Computed properties of CrCoTe2Br2 (P-1)

CrCoTe2Br2 was built from CoTeBr (C2/m; itself a constructed crystal) by replacing 50% of the Co by Cr in an ordered pattern.

Method
rVV10: plane-wave DFT (our DFT code), gave the structure
LDA+U: plane-wave DFT (VASP; U = 3.7 eV on Cr d, U = 3.32 eV on Co d), at the rVV10 geometry

Computing times, on virtual CPUs of a shared AMD EPYC server
Method | k-points | One run
rVV10 (our DFT code) | 5×5×4 | 2.6 min on 2 CPUs
LDA+U (VASP) | 5×5×4 | not given
r2SCAN+rVV10 (VASP) | 5×5×4 | not given
TASK (VASP) | 5×5×4 | not given
HISS (our DFT code) | 3×3×2 | 4.4 min on 2 CPUs
PBEsol+DMFT (w2dynamics) | 6×6×6 | not given
One run is the wall time to compute the 12-atom cell from scratch, at fixed geometry with those k-points, plus any analysis of its bands, orbitals and charges, which differs between methods. Semilocal runs correct the energies, forces and stresses of HISS (our DFT code) for a coarse k-mesh, and a single run's time leaves them out. DMFT's k-points and times are for primitive cells, which can have fewer atoms, and one run covers its bands and all the iterations of its loop.

Spin-orbit coupling is left out of the properties listed below, though the crystal holds Te. The formation energy's elemental references include the Br2 molecule. Bulk CrCoTe2Br2 was computed with parallel spins. At its relaxed geometry under rVV10, the lower of two antiparallel starts ends within 15 meV per magnetic atom, so the true order is left open. The geometry comes from the rVV10 functional, which tends to make lattice constants too large, by up to about 3%.

Properties
Property | rVV10 | LDA+U
Band gap (eV) | 0.18 | 0.00
Formation energy (eV/atom) | −0.439 | n/a
Spin moment per atom (μB) | 0.50 | 0.84
Volume per atom (Å³) | 25.35 | n/a

The rVV10 gap is so narrow that the bands may be crossed or inverted. Dynamical mean-field theory (PBEsol+DMFT in w2dynamics; U = 8.1 eV and J = 0.88 eV on Co d; U = 5.7 eV and J = 0.7 eV on Cr d; a static U of 3 eV on Br p and 2 eV on Te p) describes the paramagnet at 600 K. Such results depend on U and J, and a gap is typically 0.6 eV off. The paramagnet is an insulator, whose states are 78% Cr and Co d just below the gap and 49% just above. It has a gap of about 0.3 eV and unscreened d moments of up to 3.6 μB.

Stability
Its rVV10 energy of mixing from CoTeBr and CrTeBr in the C2/m structure is +25 meV/atom.

Structure
The crystal is triclinic (P-1). Its primitive cell in fractional coordinates:
a, b, c = 7.074, 7.366, 7.419 Å; α, β, γ = 74.97°, 104.73°, 64.06°
Cr 0.2566 0.2403 0.0002
Cr 0.7434 0.7597 0.4998
Co 0.2515 0.2516 0.4989
Co 0.7485 0.7484 0.0011
Br 0.7093 0.0311 0.1649
Br 0.7014 0.0346 0.672
Br 0.2907 0.9689 0.3351
Br 0.2986 0.9654 0.828
Te 0.7887 0.4717 0.8413
Te 0.8081 0.4665 0.3301
Te 0.2113 0.5283 0.6587
Te 0.1919 0.5335 0.1699